Relaxed crystal structures

CaAlGeN3 (Cc), relaxed in r2SCAN:
{"group": "Cc", "cell": {"a": 10.081, "b": 5.787, "c": 5.157, "beta": 89.93}, "sites": [["Ca", "4a", 0, 0.3162, 0.48], ["Al", "4a", 0.1723, 0.1572, 0.0144], ["Ge", "4a", 0.8268, 0.1623, 0.0092], ["N", "4a", 0.2055, 0.1344, 0.3714], ["N", "4a", 0.7931, 0.1303, 0.3667], ["N", "4a", 0.9985, 0.2635, 0.9635]]}

MgAlGeN3 (Cc), relaxed in r2SCAN:
{"group": "Cc", "cell": {"a": 9.624, "b": 5.554, "c": 5.064, "beta": 89.88}, "sites": [["Mg", "4a", 0, 0.3327, 0.497], ["Al", "4a", 0.1657, 0.1618, 0.0073], ["Ge", "4a", 0.8312, 0.167, 0.0029], ["N", "4a", 0.1824, 0.1548, 0.3785], ["N", "4a", 0.8164, 0.1503, 0.3749], ["N", "4a", 0.9977, 0.3018, 0.9114]]}

Al6CON4 (P21), relaxed in r2SCAN:
{"group": "P2_1", "cell": {"a": 6.23, "b": 5.003, "c": 8.338, "beta": 100.72}, "sites": [["Al", "2a", 0.7801, 0.9956, 0.1171], ["Al", "2a", 0.2787, -0.008, 0.1155], ["Al", "2a", 0.1125, 0.0015, 0.4473], ["Al", "2a", 0.6107, 0.0029, 0.4448], ["Al", "2a", 0.4359, 0.0028, 0.7744], ["Al", "2a", 0.9501, 0.0023, 0.7733], ["C", "2a", 0.7774, 0.3812, 0.1053], ["O", "2a", 0.2801, 0.3791, 0.1198], ["N", "2a", 0.1141, 0.3824, 0.4456], ["N", "2a", 0.6083, 0.3828, 0.4441], ["N", "2a", 0.4459, 0.3809, 0.7729], ["N", "2a", 0.9393, 0.3807, 0.7708]]}

Al6CON4 (P21), relaxed in HSEsol:
{"group": "P2_1", "cell": {"a": 6.201, "b": 4.968, "c": 8.305, "beta": 100.7}, "sites": [["Al", "2a", 0.7801, 0.9956, 0.1166], ["Al", "2a", 0.2788, 0.9941, 0.116], ["Al", "2a", 0.1125, 0.0026, 0.4475], ["Al", "2a", 0.6107, 0.0041, 0.4448], ["Al", "2a", 0.4362, 0.0038, 0.7744], ["Al", "2a", 0.9495, 0.0033, 0.7733], ["C", "2a", 0.7775, 0.383, 0.1049], ["O", "2a", 0.2804, 0.3809, 0.12], ["N", "2a", 0.1142, 0.3842, 0.4455], ["N", "2a", 0.6083, 0.3847, 0.444], ["N", "2a", 0.4459, 0.3827, 0.7728], ["N", "2a", 0.9392, 0.3825, 0.7705]]}

Al8CON6 (Pmn21), relaxed in r2SCAN:
{"group": "Pmn2_1", "cell": {"a": 6.226, "b": 10.884, "c": 4.996}, "sites": [["Al", "2a", 0, 0.0882, 0.996], ["Al", "2a", 0.5, 0.0868, 0.9926], ["Al", "4b", 0.2508, 0.3358, 0.0026], ["Al", "2a", 0, 0.5815, 0.0031], ["Al", "2a", 0.5, 0.5837, 0.0023], ["Al", "4b", 0.2571, 0.8296, 0.003], ["C", "2a", 0, 0.0794, 0.382], ["O", "2a", 0.5, 0.0902, 0.3798], ["N", "4b", 0.2529, 0.3351, 0.3834], ["N", "2a", 0, 0.581, 0.3837], ["N", "2a", 0.5, 0.5831, 0.3835], ["N", "4b", 0.2467, 0.8282, 0.3815]]}

CaAl2SiN4 (P21), relaxed in r2SCAN:
{"group": "P2_1", "cell": {"a": 6.573, "b": 5.045, "c": 5.546, "beta": 89.91}, "sites": [["Ca", "2a", -0.0005, 0.485, 0.3151], ["Al", "2a", 0.2627, 0.0128, 0.1511], ["Al", "2a", 0.4983, 0.5052, 0.3252], ["Si", "2a", 0.7391, 0.0163, 0.1583], ["N", "2a", 0.9879, 0.9581, 0.2632], ["N", "2a", 0.2905, 0.3825, 0.1277], ["N", "2a", 0.7071, 0.3565, 0.15], ["N", "2a", 0.5181, 0.89, 0.3404]]}

MgAl2GeN4 (P21), relaxed in r2SCAN:
{"group": "P2_1", "cell": {"a": 6.349, "b": 5.056, "c": 5.502, "beta": 90.09}, "sites": [["Mg", "2a", 0.0007, 0.485, 0.3322], ["Al", "2a", 0.251, -0.007, 0.1605], ["Al", "2a", 0.4997, 0.489, 0.3295], ["Ge", "2a", 0.7476, -0.0049, 0.1626], ["N", "2a", 0.9969, 0.8953, 0.3051], ["N", "2a", 0.2691, 0.3659, 0.1531], ["N", "2a", 0.731, 0.3632, 0.1589], ["N", "2a", 0.502, 0.87, 0.339]]}

CaMgAl2Si2N6 (Pc), relaxed in r2SCAN:
{"group": "Pc", "cell": {"a": 9.718, "b": 5.539, "c": 4.969, "beta": 89.85}, "sites": [["Ca", "2a", 0, 0.3108, 0.485], ["Mg", "2a", 0.5046, 0.8316, 0.501], ["Al", "2a", 0.182, 0.1601, 0.0171], ["Al", "2a", 0.6686, 0.6644, 0.0159], ["Si", "2a", 0.8255, 0.1576, 0.0142], ["Si", "2a", 0.3406, 0.6633, 0.0105], ["N", "2a", 0.2133, 0.1512, 0.3885], ["N", "2a", 0.7962, 0.1219, 0.3605], ["N", "2a", 0.9953, 0.2528, 0.9712], ["N", "2a", 0.6973, 0.6519, 0.3913], ["N", "2a", 0.3203, 0.6299, 0.367], ["N", "2a", 0.4975, 0.7897, 0.9355]]}

CaAlGeN3 (P21), relaxed in r2SCAN:
{"group": "P2_1", "cell": {"a": 5.799, "b": 5.158, "c": 5.82, "beta": 120.24}, "sites": [["Ca", "2a", 0.3181, 0.48, 0.3138], ["Al", "2a", 0.3345, 0.0136, 0.9891], ["Ge", "2a", 0.9858, 0.0094, 0.3313], ["N", "2a", 0.3358, 0.3695, 0.923], ["N", "2a", 0.9266, 0.3676, 0.3388], ["N", "2a", 0.2631, 0.9638, 0.2662]]}

CaAlGeN3 (Cc), relaxed in r2SCAN:
{"group": "Cc", "cell": {"a": 5.525, "b": 10.402, "c": 5.304, "beta": 100.12}, "sites": [["Ca", "4a", 0, 0.9092, 0], ["Al", "4a", 0.0038, 0.2576, 0.0164], ["Ge", "4a", -0.0135, 0.5841, 0.01], ["N", "4a", 0.1577, 0.8871, 0.4258], ["N", "4a", 0.1585, 0.2853, 0.3759], ["N", "4a", 0.0643, 0.578, 0.3724]]}
